Relaxed point defects in TlGaTe2 (I4/mcm)

Each is one defect in a periodic cell, named by the atoms that it adds and removes. Nearby atoms may have rearranged, and its site needn't be the most stable one. Unless it was free, the lattice is the bulk crystal's, which may come from another functional.

One Te vacancy (Ga12Te23Tl12, charge +2), loosely relaxed in r2SCAN+rVV10:
47
Lattice="4.2326 4.2326 10.2548 -4.2326 -4.2326 10.2548 8.4652 -8.4652 0" pbc="T T T"
Tl 4.109 -4.16 1.675
Tl 0.05 -0.158 1.732
Te 5.687 -6.908 3.348
Te 2.858 -1.446 3.439
Ga 4.31 -8.414 5.071
Tl 8.566 -8.362 5.089
Ga 0.025 -4.213 5.119
Tl 4.325 -4.146 5.127
Te 5.742 -9.894 6.791
Te 2.814 -7.014 6.808
Te 1.411 -2.754 6.829
Te 5.714 -1.408 6.85
Te 2.788 1.446 6.832
Te 7.122 -5.627 6.878
Ga 3.649 -9.108 8.057
Tl 4.191 -4.1 8.503
Tl 0.09 0.017 8.549
Ga 4.231 0.007 8.536
Ga 0.018 -4.214 8.557
Ga 8.517 -4.17 8.576
Te 9.956 -5.648 10.248
Te -1.469 -2.792 10.249
Te 7.014 -2.764 10.247
Te 5.629 1.473 10.243
Te 2.708 -10.069 10.26
Te 1.48 -5.662 10.252
Te 2.815 -1.443 10.259
Ga 0.003 -4.227 11.945
Ga 8.5 -4.189 11.917
Tl 4.193 -4.112 11.993
Tl 0.077 0.011 11.95
Ga 4.236 0.014 11.966
Ga 3.637 -9.118 12.459
Te 7.122 -5.634 13.643
Te 5.736 -9.906 13.714
Te 2.803 -7.019 13.699
Te 1.405 -2.757 13.653
Te 5.712 -1.409 13.656
Te 2.783 1.442 13.669
Ga 4.304 -8.42 15.435
Ga 0.03 -4.21 15.385
Tl 4.323 -4.142 15.368
Tl 0.107 0.096 15.415
Te 5.695 -6.9 17.124
Te 2.864 -1.445 17.084
Tl 4.121 -4.166 18.826
Tl 0.061 -0.147 18.769

One Te vacancy (Ga12Te23Tl12, charge -2), relaxed in r2SCAN+rVV10:
47
Lattice="4.2326 4.2326 10.2548 -4.2326 -4.2326 10.2548 8.4652 -8.4652 0" pbc="T T T"
Tl 8.406 -8.09 1.706
Tl 4.397 -4.305 1.671
Te 5.56 -7.05 3.431
Te 2.811 -1.501 3.401
Ga 8.418 -4.278 5.037
Tl -0.094 -0.155 5.016
Tl 4.196 -4.24 5.137
Ga 4.191 -0.072 5.141
Te 2.64 -7.021 6.718
Te 5.729 -9.865 6.842
Te 7.06 -5.755 6.831
Te 1.382 -2.842 6.795
Te 2.722 1.367 6.835
Te 5.65 -1.463 6.88
Tl 4.272 -4.509 8.515
Ga 0.006 -4.277 8.537
Ga 8.438 -4.276 8.532
Tl 0.01 -0.002 8.52
Ga 4.21 -0.012 8.563
Ga 4.585 -7.922 8.725
Te 6.957 -2.874 10.248
Te -1.399 -2.808 10.249
Te 5.586 1.477 10.236
Te 2.96 -9.735 10.255
Te 1.453 -5.712 10.251
Te 9.93 -5.657 10.253
Te 2.811 -1.507 10.261
Ga 4.634 -7.954 11.77
Ga 4.217 0.007 11.936
Tl 8.433 -8.444 11.98
Tl 4.277 -4.413 11.978
Ga -0.006 -4.285 11.964
Ga 8.429 -4.281 11.97
Te 5.644 -1.459 13.62
Te 5.743 -9.89 13.689
Te 7.053 -5.754 13.685
Te 1.377 -2.838 13.683
Te 2.715 1.367 13.67
Te 2.68 -7.02 13.752
Tl 4.161 -4.253 15.365
Ga 4.178 -0.083 15.363
Ga 8.416 -4.27 15.466
Tl -0.083 -0.152 15.496
Te 5.562 -7.05 17.055
Te 2.805 -1.5 17.126
Tl 8.406 -8.092 18.802
Tl 4.395 -4.317 18.836

One Te vacancy (Ga12Te23Tl12, charge +1, atomic moments summing to 0.6 μB), loosely relaxed in r2SCAN+rVV10:
47
Lattice="4.2326 4.2326 10.2548 -4.2326 -4.2326 10.2548 8.4652 -8.4652 0" pbc="T T T"
Tl 4.152 -4.171 1.682
Tl 0.046 -0.101 1.705
Te 5.721 -6.904 3.39
Te 2.855 -1.444 3.439
Ga 4.301 -8.411 5.059
Tl 8.558 -8.358 5.06
Ga 0.025 -4.213 5.116
Tl 4.343 -4.154 5.132
Te 5.741 -9.9 6.756
Te 2.809 -6.993 6.765
Te 1.412 -2.759 6.832
Te 2.792 1.446 6.843
Te 7.125 -5.632 6.924
Te 5.714 -1.407 6.854
Ga 3.519 -9.221 7.928
Tl 4.202 -4.128 8.511
Tl 0.058 0.013 8.534
Ga 4.237 0.011 8.54
Ga 0.018 -4.22 8.554
Ga 8.543 -4.151 8.576
Te 1.48 -5.67 10.25
Te -1.451 -2.783 10.248
Te 5.634 1.477 10.242
Te 2.751 -10.014 10.255
Te 9.968 -5.64 10.252
Te 7.037 -2.751 10.251
Te 2.82 -1.439 10.259
Ga 0.007 -4.232 11.944
Ga 8.531 -4.164 11.923
Tl 4.202 -4.14 11.993
Tl 0.044 0.008 11.97
Ga 4.244 0.016 11.963
Ga 3.505 -9.214 12.573
Te 7.121 -5.638 13.593
Te 1.407 -2.761 13.648
Te 5.724 -9.902 13.743
Te 2.793 -6.997 13.747
Te 5.713 -1.411 13.65
Te 2.791 1.445 13.658
Ga 4.293 -8.414 15.448
Tl 8.557 -8.359 15.443
Ga 0.028 -4.207 15.386
Tl 4.351 -4.153 15.37
Te 5.729 -6.901 17.088
Te 2.86 -1.445 17.079
Tl 4.17 -4.165 18.817
Tl 0.05 -0.084 18.801

One Te vacancy (Ga12Te23Tl12, charge -1, atomic moments summing to 0.6 μB), relaxed in r2SCAN+rVV10:
47
Lattice="4.2326 4.2326 10.2548 -4.2326 -4.2326 10.2548 8.4652 -8.4652 0" pbc="T T T"
Tl 8.428 -8.28 1.719
Tl 4.319 -4.254 1.673
Te 2.816 -1.487 3.408
Te 5.583 -7.035 3.465
Tl 8.376 -8.551 5.067
Tl 4.214 -4.267 5.128
Ga 4.202 -0.043 5.127
Ga 4.201 -8.488 5.231
Te 7.057 -5.712 6.832
Te 1.385 -2.814 6.803
Te 5.673 -1.454 6.846
Te 2.743 1.401 6.824
Te 5.693 -9.883 6.898
Te 2.756 -7.038 6.887
Tl 8.464 -8.433 8.535
Ga 0.007 -4.259 8.539
Tl 4.264 -4.282 8.517
Ga 8.468 -4.241 8.517
Ga 4.237 0.014 8.545
Ga 4.459 -8.212 8.859
Te -1.42 -2.808 10.248
Te 7.001 -2.836 10.246
Te 5.615 1.48 10.242
Te 2.768 -9.988 10.255
Te 1.474 -5.676 10.253
Te 9.923 -5.655 10.252
Te 2.833 -1.469 10.259
Ga 4.433 -8.258 11.657
Tl 8.45 -8.423 11.966
Ga -0.007 -4.268 11.962
Tl 4.271 -4.239 11.989
Ga 8.457 -4.247 11.982
Ga 4.241 0.022 11.957
Te 5.702 -9.891 13.607
Te 2.767 -7.036 13.606
Te 7.048 -5.711 13.684
Te 1.383 -2.81 13.672
Te 5.671 -1.453 13.655
Te 2.738 1.398 13.679
Ga 4.199 -8.499 15.27
Tl 4.205 -4.269 15.377
Tl -0.074 -0.081 15.439
Ga 4.189 -0.057 15.377
Te 5.589 -7.04 17.013
Te 2.816 -1.489 17.118
Tl 8.436 -8.273 18.784
Tl 4.337 -4.266 18.828

One Ga vacancy (Ga11Te24Tl12, charge -3), relaxed in r2SCAN+rVV10:
47
Lattice="4.2326 4.2326 10.2548 -4.2326 -4.2326 10.2548 8.4652 -8.4652 0" pbc="T T T"
Tl 8.44 -8.121 1.716
Tl 4.547 -4.205 1.68
Te 2.841 -1.452 3.433
Te 5.598 -7.02 3.451
Tl 4.282 -4.098 5.143
Tl 0.065 0.03 5.064
Ga 4.239 0.008 5.145
Ga 4.236 -8.459 5.217
Te 7.109 -5.657 6.711
Te 1.388 -2.765 6.828
Te 5.683 -9.885 6.908
Te 2.787 -7.037 6.909
Te 5.676 -1.402 6.879
Te 2.786 1.401 6.878
Tl 4.376 -4.35 8.517
Ga 0.005 -4.226 8.533
Ga 8.475 -4.225 8.466
Tl 8.382 -8.373 8.557
Ga 4.226 -0.006 8.607
Ga 4.23 -8.466 8.73
Te 2.726 -10.026 10.141
Te 5.734 -6.906 10.135
Te 1.455 -5.648 10.246
Te 9.907 -5.65 10.226
Te -1.454 -2.813 10.246
Te 7.025 -2.815 10.223
Te 2.837 -1.468 10.315
Te 5.624 1.466 10.293
Tl 8.163 -8.479 11.935
Tl 4.261 -4.592 11.98
Ga -0.003 -4.236 11.966
Ga 8.456 -4.242 11.963
Ga 4.235 0.004 11.997
Te 5.797 -9.986 13.716
Te 2.673 -6.94 13.727
Te 7.094 -5.681 13.735
Te 1.396 -2.777 13.667
Te 5.699 -1.432 13.692
Te 2.761 1.429 13.691
Ga 4.237 -8.467 15.132
Tl 4.159 -4.248 15.331
Tl -0.049 -0.148 15.393
Ga 4.226 -0.005 15.379
Te 5.603 -7.037 16.948
Te 2.843 -1.465 17.108
Tl 8.328 -8.344 18.765
Tl 4.317 -4.33 18.815

One Ga vacancy (Ga11Te24Tl12, charge -2, atomic moments summing to 0.6 μB), relaxed in r2SCAN+rVV10:
47
Lattice="4.2326 4.2326 10.2548 -4.2326 -4.2326 10.2548 8.4652 -8.4652 0" pbc="T T T"
Tl 8.469 -8.127 1.723
Tl 4.422 -4.199 1.689
Te 2.831 -1.46 3.392
Te 5.598 -7.004 3.453
Tl -0.029 -0.044 5.072
Ga 4.235 -8.458 5.204
Tl 4.191 -4.176 5.179
Te 7.097 -5.674 6.768
Te 1.383 -2.757 6.812
Te 5.682 -1.411 6.785
Te 2.794 1.407 6.794
Te 5.682 -9.878 6.904
Te 2.789 -7.041 6.907
Tl 4.406 -4.35 8.534
Ga 0.006 -4.229 8.518
Ga 8.469 -4.23 8.509
Tl 8.395 -8.361 8.562
Ga 4.227 -0.008 8.568
Ga 4.236 -8.461 8.728
Te 2.747 -9.997 10.18
Te 5.727 -6.915 10.163
Te 1.455 -5.666 10.233
Te -1.457 -2.8 10.227
Te 7.01 -2.813 10.247
Te 5.615 1.474 10.246
Te 9.921 -5.647 10.252
Te 2.849 -1.484 10.266
Tl 8.218 -8.488 11.937
Ga -0.012 -4.241 11.927
Tl 4.237 -4.578 11.983
Ga 8.458 -4.237 11.976
Ga 4.232 0 11.953
Te 1.395 -2.781 13.621
Te 7.092 -5.688 13.734
Te 5.693 -1.427 13.659
Te 2.77 1.426 13.658
Te 5.809 -9.974 13.811
Te 2.671 -6.971 13.806
Ga 4.24 -8.474 15.252
Ga 0.003 -4.23 15.338
Tl 4.258 -4.169 15.332
Tl 0.061 -0.054 15.424
Ga 4.229 -0.002 15.363
Te 5.613 -7.02 17.014
Te 2.855 -1.474 17.086
Tl 8.295 -8.341 18.785
Tl 4.323 -4.343 18.818

One Tl vacancy (Ga12Te24Tl11, charge -1), relaxed in r2SCAN+rVV10:
47
Lattice="4.2326 4.2326 10.2548 -4.2326 -4.2326 10.2548 8.4652 -8.4652 0" pbc="T T T"
Tl 4.241 -4.233 1.689
Te 5.662 -7.019 3.385
Te 2.811 -1.451 3.406
Tl 0 -0.002 4.748
Ga 4.255 -8.438 5.121
Tl 4.239 -4.239 5.12
Ga 4.228 -0.015 5.114
Te 5.681 -9.881 6.839
Te 2.765 -7.031 6.826
Te 7.082 -5.692 6.823
Te 1.39 -2.78 6.801
Te 5.706 -1.433 6.823
Te 2.795 1.415 6.833
Tl 0.006 -0.003 8.426
Ga 4.202 -8.477 8.546
Tl 4.231 -4.228 8.501
Ga 4.263 0.005 8.543
Ga 8.472 -4.26 8.553
Ga 0.01 -4.2 8.554
Te 5.622 -7.003 10.23
Te 2.839 -9.931 10.285
Te 1.46 -5.655 10.256
Te 9.944 -5.666 10.256
Te -1.473 -2.805 10.255
Te 7.013 -2.815 10.255
Te 2.856 -1.46 10.25
Te 5.634 1.47 10.26
Tl 8.466 -8.462 11.932
Ga 4.246 -8.471 11.96
Ga -0.027 -4.232 11.954
Tl 4.24 -4.237 11.976
Ga 8.491 -4.248 11.955
Ga 4.241 0.016 11.96
Te 5.694 -9.896 13.654
Te 2.782 -7.03 13.669
Te 7.088 -5.687 13.685
Te 1.386 -2.775 13.659
Te 5.692 -1.437 13.668
Te 2.78 1.428 13.651
Ga 4.257 -8.468 15.367
Tl 4.231 -4.228 15.361
Ga 4.206 -0.013 15.365
Tl 0.005 -0.002 15.559
Te 5.626 -7.015 17.096
Te 2.845 -1.452 17.116
Tl 4.233 -4.237 18.83
Tl 8.467 -8.46 19.116

One interstitial Te atom (Ga12Te25Tl12, charge -2), loosely relaxed in r2SCAN+rVV10:
49
Lattice="4.2326 4.2326 10.2548 -4.2326 -4.2326 10.2548 8.4652 -8.4652 0" pbc="T T T"
Tl 4.15 -4.351 1.765
Tl 0.377 -0.1 2.032
Te 3.019 -1.558 3.412
Te 5.577 -6.881 3.586
Tl 8.179 -8.346 5.144
Tl 4.227 -4.31 5.246
Ga 8.369 -4.18 5.176
Te 2.773 1.35 6.682
Te 5.507 -9.856 6.82
Te 2.682 -6.9 6.838
Te 6.895 -5.704 6.773
Te 1.311 -2.726 6.797
Te 5.72 -1.429 6.867
Tl 8.219 -8.676 8.459
Ga 4.3 -8.197 8.462
Ga -0.026 -4.235 8.503
Ga 4.155 -0.008 8.476
Ga 8.348 -4.467 8.587
Tl 4.293 -4.05 8.57
Te 9.896 -6.264 9.771
Te 5.794 -6.859 10.202
Te 1.448 -5.625 10.185
Te 6.984 -2.911 10.242
Te 2.811 -1.469 10.242
Te 5.555 1.465 10.207
Te 10.877 -3.533 10.343
Te -1.514 -2.848 10.272
Te 2.782 -9.229 10.351
Tl 8.484 -8.414 11.932
Ga 0.062 -4.254 11.948
Ga 4.179 0.023 11.939
Ga 8.647 -4.55 12.022
Tl 4.408 -4.147 12.04
Ga 4.407 -8.111 12.083
Te 1.491 -2.766 13.58
Te 5.657 -1.385 13.642
Te 2.704 1.453 13.637
Te 5.606 -9.825 13.684
Te 2.753 -6.902 13.741
Te 6.748 -5.749 13.957
Tl 8.248 -8.435 15.302
Ga 0.122 -4.225 15.328
Ga 8.287 -4.134 15.332
Ga 4.18 0.031 15.341
Tl 4.287 -4.362 15.474
Te 2.895 -1.51 17.029
Te 5.547 -7.172 17.251
Tl 0.231 -0.17 18.509
Tl 4.079 -4.323 18.854

One interstitial Te atom (Ga12Te25Tl12, charge -3, atomic moments summing to 0.6 μB), loosely relaxed in r2SCAN+rVV10:
49
Lattice="4.2326 4.2326 10.2548 -4.2326 -4.2326 10.2548 8.4652 -8.4652 0" pbc="T T T"
Tl 4.115 -4.327 1.772
Tl 0.388 -0.143 2.034
Te 3.026 -1.555 3.433
Te 5.575 -6.881 3.598
Tl 8.156 -8.343 5.147
Tl 4.235 -4.324 5.242
Ga 8.38 -4.189 5.162
Te 2.773 1.34 6.68
Te 5.518 -9.864 6.809
Te 2.684 -6.889 6.832
Te 6.911 -5.694 6.777
Te 1.31 -2.738 6.767
Te 5.719 -1.434 6.88
Ga 4.301 -8.201 8.484
Ga -0.027 -4.23 8.487
Tl -0.215 -0.221 8.462
Ga 4.154 0.001 8.517
Ga 8.37 -4.455 8.587
Tl 4.281 -4.04 8.57
Te 9.91 -6.266 9.756
Te 5.843 -6.875 10.23
Te 1.442 -5.617 10.182
Te 6.998 -2.905 10.239
Te 2.716 -1.493 10.208
Te 5.628 1.494 10.21
Te 2.687 -9.201 10.341
Te -1.507 -2.85 10.273
Te 10.888 -3.519 10.351
Tl 8.512 -8.402 11.924
Ga 4.157 0.015 11.899
Ga 8.668 -4.559 12.028
Ga 0.062 -4.254 11.959
Tl 4.408 -4.144 12.042
Ga 4.383 -8.138 12.059
Te 1.491 -2.782 13.601
Te 5.664 -1.393 13.649
Te 5.609 -9.842 13.678
Te 2.755 -6.904 13.747
Te 2.678 1.46 13.652
Te 6.743 -5.729 13.967
Tl 8.247 -8.416 15.293
Ga 8.289 -4.133 15.35
Ga 4.18 0.032 15.306
Ga 0.129 -4.235 15.351
Tl 4.282 -4.353 15.491
Te 2.895 -1.497 17.011
Te 5.558 -7.173 17.234
Tl 0.24 -0.205 18.509
Tl 4.055 -4.29 18.851

One interstitial Ga atom (Ga13Te24Tl12, charge +3), loosely relaxed in r2SCAN+rVV10:
49
Lattice="4.2326 4.2326 10.2548 -4.2326 -4.2326 10.2548 8.4652 -8.4652 0" pbc="T T T"
Tl 4.149 -4.172 1.802
Tl 0.038 -0.103 1.834
Te 5.637 -7.012 3.384
Te 2.84 -1.49 3.426
Ga 8.272 -4.299 5.126
Ga 0.143 -4.205 5.088
Tl 0.007 -0.007 5.146
Tl 4.22 -4.271 5.21
Te 5.697 -9.934 6.796
Te 2.759 -7.085 6.828
Te 6.987 -5.841 6.832
Te 1.467 -2.711 6.809
Te 5.746 -1.436 6.843
Te 2.792 1.395 6.81
Ga 4.288 -8.468 8.475
Ga 8.536 -4.652 8.524
Tl 4.183 -4.237 8.516
Ga 4.227 -0.05 8.516
Ga -0.011 -4.003 8.553
Tl 0.024 -0.096 8.582
Ga 9.082 -1.596 9.082
Te 5.588 -6.998 10.235
Te 1.428 -5.569 10.218
Te 7.115 -2.966 10.184
Te 5.61 1.432 10.237
Te 2.988 -10.024 10.251
Te 10.041 -5.829 10.3
Te -1.551 -2.751 10.286
Te 2.868 -1.511 10.259
Tl -0.023 -0.046 11.927
Ga 8.597 -4.371 11.995
Ga -0.084 -4.195 11.975
Ga 4.254 -0.083 11.984
Ga 4.235 -8.325 12.054
Tl 4.142 -4.204 12.052
Te 7.068 -5.727 13.647
Te 1.401 -2.789 13.641
Te 5.629 -9.854 13.712
Te 2.681 -7.002 13.706
Te 5.747 -1.49 13.675
Te 2.816 1.376 13.676
Ga 8.47 -4.263 15.345
Tl 0.017 0.003 15.315
Ga 0.05 -4.264 15.378
Tl 4.249 -4.317 15.399
Te 5.644 -7.156 17.139
Te 2.841 -1.335 17.099
Tl 4.037 -3.364 18.822
Tl 0.028 -0.123 18.766

One interstitial Ga atom (Ga13Te24Tl12, charge +1), relaxed in r2SCAN+rVV10:
49
Lattice="4.2326 4.2326 10.2548 -4.2326 -4.2326 10.2548 8.4652 -8.4652 0" pbc="T T T"
Tl 4.152 -4.198 1.677
Tl 0.299 -0.32 2.409
Te 5.647 -6.997 3.37
Te 2.941 -1.529 3.462
Ga 4.208 -8.376 5.108
Tl 4.28 -4.273 5.115
Ga 0.038 -4.224 5.11
Ga 8.427 -4.17 5.162
Tl 8.257 -8.261 5.414
Te 5.615 -9.862 6.834
Te 2.752 -6.972 6.815
Te 1.382 -2.749 6.829
Te 2.715 1.368 6.827
Te 7.007 -5.629 6.872
Te 5.69 -1.419 6.852
Ga 4.193 -8.397 8.523
Tl 4.197 -4.186 8.518
Ga 0.046 -4.254 8.551
Ga 8.424 -4.175 8.564
Tl -0.075 -0.185 8.637
Ga 4.19 -0.031 8.551
Ga 12.051 -3.889 10.212
Te -1.527 -2.912 10.248
Te 5.56 1.47 10.246
Te 2.672 -9.712 10.278
Te 5.615 -6.997 10.252
Te 1.484 -5.674 10.263
Te 9.789 -5.678 10.279
Te 6.955 -2.753 10.256
Te 2.809 -1.486 10.276
Tl -0.127 -0.207 11.821
Ga 4.207 -8.39 12.007
Ga 0.026 -4.262 11.961
Tl 4.202 -4.196 11.997
Ga 8.397 -4.179 11.968
Ga 4.214 -0.026 11.969
Te 5.608 -9.877 13.69
Te 2.75 -6.98 13.711
Te 6.996 -5.613 13.687
Te 1.378 -2.75 13.663
Te 5.707 -1.428 13.666
Te 2.742 1.376 13.697
Tl 8.332 -8.252 15.017
Tl 4.274 -4.266 15.392
Ga 0.029 -4.199 15.41
Te 5.653 -7.012 17.124
Te 2.962 -1.544 17.075
Tl 0.29 -0.282 18.008
Tl 4.174 -4.232 18.813

One interstitial Ga atom (Ga13Te24Tl12, charge +2, atomic moments summing to 0.6 μB), relaxed in r2SCAN+rVV10:
49
Lattice="4.2326 4.2326 10.2548 -4.2326 -4.2326 10.2548 8.4652 -8.4652 0" pbc="T T T"
Tl 4.17 -4.196 1.761
Tl 0.052 -0.101 1.813
Te 5.616 -7.024 3.385
Te 2.866 -1.487 3.414
Ga 8.328 -4.35 5.102
Ga 0.108 -4.165 5.071
Tl -0.005 -0.02 5.127
Tl 4.226 -4.277 5.207
Te 5.69 -9.932 6.818
Te 6.987 -5.855 6.805
Te 1.466 -2.711 6.8
Te 2.788 1.393 6.821
Te 2.759 -7.086 6.858
Te 5.739 -1.438 6.851
Ga 4.278 -8.478 8.521
Ga 8.509 -4.606 8.5
Tl 4.195 -4.243 8.537
Ga -0.011 -4.038 8.533
Ga 4.224 -0.047 8.531
Tl 0.018 -0.086 8.569
Te 5.619 -6.986 10.24
Te 1.447 -5.558 10.231
Te 7.077 -2.992 10.209
Te 3.03 -10.019 10.333
Te 10.028 -5.807 10.274
Te -1.533 -2.754 10.27
Te 2.863 -1.524 10.26
Te 5.581 1.442 10.262
Tl -0.017 -0.032 11.915
Ga 4.305 -8.365 12.049
Ga 8.573 -4.378 11.984
Ga -0.058 -4.18 11.968
Ga 4.226 -0.071 11.983
Tl 4.163 -4.222 12.105
Te 5.683 -9.904 13.697
Te 2.728 -7.042 13.689
Te 7.076 -5.728 13.675
Te 1.4 -2.779 13.661
Te 5.729 -1.465 13.677
Te 2.788 1.409 13.654
Tl 0 -0.007 15.321
Ga 0.044 -4.262 15.387
Ga 8.465 -4.255 15.374
Tl 4.235 -4.316 15.454
Te 2.801 -1.269 17.038
Te 5.628 -7.179 17.074
Tl 3.972 -3.354 18.817
Tl 0.013 -0.079 18.76
Ga 4.87 -5.826 19.33

One interstitial Tl atom (Ga12Te24Tl13, charge +3), loosely relaxed in r2SCAN+rVV10:
49
Lattice="4.2326 4.2326 10.2548 -4.2326 -4.2326 10.2548 8.4652 -8.4652 0" pbc="T T T"
Tl 0.052 -0.147 1.831
Tl 4.094 -4.019 1.853
Te 5.593 -7.027 3.315
Te 2.865 -1.468 3.425
Ga 0.178 -4.152 5.048
Tl 8.462 -8.463 5.127
Ga 8.335 -4.36 5.112
Tl 4.261 -4.337 5.222
Te 5.733 -9.927 6.769
Te 6.971 -5.88 6.778
Te 1.504 -2.687 6.79
Te 2.8 1.389 6.807
Te 2.776 -7.117 6.854
Te 5.74 -1.457 6.867
Ga 4.374 -8.455 8.48
Ga 8.445 -4.626 8.506
Tl 4.125 -4.276 8.521
Ga 0.003 -3.948 8.535
Ga 4.198 -0.072 8.519
Tl 0.028 -0.053 8.569
Tl 9.046 -1.451 9.386
Te 5.653 -6.96 10.241
Te 1.416 -5.558 10.207
Te 6.911 -3.15 10.226
Te 5.577 1.441 10.227
Te 3.243 -10.082 10.295
Te 9.999 -5.803 10.268
Te -1.525 -2.732 10.289
Te 2.846 -1.532 10.261
Tl 0.027 -0.049 11.923
Ga 8.516 -4.423 11.986
Ga -0.057 -4.161 11.982
Ga 4.232 -0.102 11.975
Ga 4.35 -8.355 12.054
Tl 4.115 -4.224 12.098
Te 2.814 1.395 13.648
Te 5.708 -9.902 13.714
Te 2.731 -7.071 13.677
Te 7.059 -5.77 13.703
Te 1.431 -2.786 13.666
Te 5.747 -1.482 13.661
Tl 8.42 -8.443 15.312
Ga 8.485 -4.263 15.338
Tl 4.288 -4.436 15.441
Ga 0.083 -4.264 15.396
Te 2.788 -1.173 17.029
Te 5.592 -7.205 17.127
Tl 3.897 -3.18 18.682
Tl -0.03 -0.142 18.729

One interstitial Tl atom (Ga12Te24Tl13, charge +1), loosely relaxed in r2SCAN+rVV10:
49
Lattice="4.2326 4.2326 10.2548 -4.2326 -4.2326 10.2548 8.4652 -8.4652 0" pbc="T T T"
Tl 4.159 -4.223 1.664
Tl 0.456 -0.288 2.654
Te 5.639 -7.042 3.311
Te 3.069 -1.578 3.464
Ga 4.191 -8.353 5.097
Tl 4.298 -4.295 5.104
Ga 0.041 -4.206 5.087
Tl 8.129 -8.246 5.516
Te 5.564 -9.863 6.841
Te 2.752 -6.926 6.794
Te 6.965 -5.596 6.832
Te 1.385 -2.732 6.806
Te 2.697 1.325 6.797
Te 5.708 -1.427 6.865
Ga 4.187 -8.325 8.52
Ga 0.075 -4.249 8.538
Tl 4.192 -4.162 8.514
Ga 4.185 -0.039 8.541
Ga 8.389 -4.221 8.575
Tl -0.119 -0.257 8.665
Te 5.649 -6.961 10.239
Te 1.516 -5.665 10.243
Te 5.559 1.461 10.234
Te 2.656 -9.557 10.276
Te 9.615 -5.855 10.262
Tl 12.036 -3.938 10.281
Te -1.508 -2.942 10.258
Te 6.951 -2.753 10.257
Te 2.799 -1.482 10.27
Tl -0.156 -0.255 11.843
Ga 8.361 -4.241 11.947
Ga 4.215 -8.32 12.003
Ga 0.087 -4.264 11.959
Tl 4.209 -4.174 11.979
Ga 4.203 -0.015 11.957
Te 5.701 -1.419 13.644
Te 5.609 -9.823 13.695
Te 2.762 -6.935 13.724
Te 6.957 -5.607 13.713
Te 1.402 -2.731 13.67
Te 2.742 1.4 13.682
Tl 8.329 -8.166 14.976
Ga 4.199 -8.359 15.426
Tl 4.277 -4.271 15.389
Ga 0.073 -4.201 15.41
Te 3.028 -1.557 17.056
Te 5.653 -7.039 17.186
Tl 0.309 -0.401 17.878
Tl 4.176 -4.243 18.803

One interstitial Tl atom (Ga12Te24Tl13, charge +2, atomic moments summing to 0.7 μB), loosely relaxed in r2SCAN+rVV10:
49
Lattice="4.2326 4.2326 10.2548 -4.2326 -4.2326 10.2548 8.4652 -8.4652 0" pbc="T T T"
Tl 4.094 -4.034 1.84
Tl 0.075 -0.15 1.816
Te 5.579 -7.037 3.318
Te 2.876 -1.455 3.418
Ga 0.142 -4.106 5.026
Tl 8.451 -8.472 5.112
Ga 8.37 -4.383 5.108
Tl 4.25 -4.341 5.223
Te 5.729 -9.935 6.787
Te 6.98 -5.883 6.771
Te 1.504 -2.682 6.772
Te 2.799 1.387 6.824
Te 2.786 -7.132 6.872
Te 5.732 -1.466 6.864
Ga 4.368 -8.48 8.521
Ga 8.409 -4.576 8.513
Tl 4.127 -4.29 8.53
Ga 0.015 -3.98 8.515
Ga 4.207 -0.074 8.533
Tl 0.029 -0.052 8.56
Tl 9.053 -1.436 9.405
Te 5.674 -6.961 10.246
Te 1.428 -5.581 10.198
Te 5.575 1.429 10.24
Te 9.983 -5.775 10.258
Te 6.845 -3.181 10.259
Te -1.484 -2.744 10.282
Te 2.844 -1.537 10.264
Te 3.303 -10.081 10.368
Tl 0.029 -0.037 11.914
Ga 8.481 -4.42 11.984
Ga -0.014 -4.169 11.967
Ga 4.22 -0.082 11.968
Ga 4.414 -8.376 12.066
Tl 4.118 -4.243 12.117
Te 2.791 1.429 13.614
Te 5.748 -9.936 13.732
Te 2.768 -7.095 13.668
Te 7.058 -5.773 13.731
Te 1.432 -2.782 13.681
Te 5.722 -1.462 13.669
Tl 8.403 -8.444 15.317
Tl 4.262 -4.435 15.441
Ga 0.075 -4.261 15.404
Ga 8.491 -4.265 15.357
Te 2.738 -1.077 16.975
Te 5.577 -7.212 17.107
Tl 3.863 -3.2 18.562
Tl -0.022 -0.101 18.747

Te in place of one Ga atom (Ga11Te25Tl12, charge +3), loosely relaxed in r2SCAN+rVV10:
48
Lattice="4.2326 4.2326 10.2548 -4.2326 -4.2326 10.2548 8.4652 -8.4652 0" pbc="T T T"
Tl 4.182 -4.261 1.661
Tl 0.063 -0.013 1.784
Te 5.615 -7.021 3.414
Te 2.844 -1.503 3.365
Tl 4.128 -4.383 5.114
Tl -0.201 -0.217 5.154
Ga 8.521 -4.099 5.386
Te 2.666 1.452 6.642
Te 2.694 -7.027 6.743
Te 5.701 -1.399 6.735
Te 5.618 -9.935 6.806
Te 1.359 -2.81 6.773
Te 6.983 -5.846 7.162
Ga 4.23 -8.378 8.4
Tl 4.104 -4.087 8.417
Ga -0.007 -4.241 8.535
Tl 0.081 -0.163 8.559
Ga 4.384 -0.135 8.611
Ga 8.505 -4.24 8.68
Te 5.835 -6.733 9.733
Te 1.494 -5.663 10.234
Te 2.829 -1.461 10.236
Te 5.627 1.497 10.213
Te 2.932 -9.788 10.266
Te 9.978 -5.679 10.316
Te -1.484 -2.809 10.251
Te 6.997 -2.778 10.284
Ga 0.004 -4.245 11.917
Tl 4.277 -4.178 11.925
Tl 0.066 0.035 11.917
Ga 4.225 0.031 11.94
Ga 8.456 -4.25 11.968
Te 4.497 -8.386 12.056
Te 7.011 -5.743 13.617
Te 1.391 -2.757 13.609
Te 5.671 -1.432 13.62
Te 2.742 1.419 13.626
Te 2.762 -7.082 13.88
Te 5.771 -10.117 14.388
Ga 8.411 -4.266 15.334
Ga -0.026 -4.224 15.293
Tl 4.216 -4.122 15.333
Ga 4.183 -0.038 15.341
Tl 0.08 0.075 15.382
Te 2.807 -1.469 17.088
Te 5.646 -6.921 17.298
Tl 4.212 -4.119 18.827
Tl 0.007 -0.071 18.754
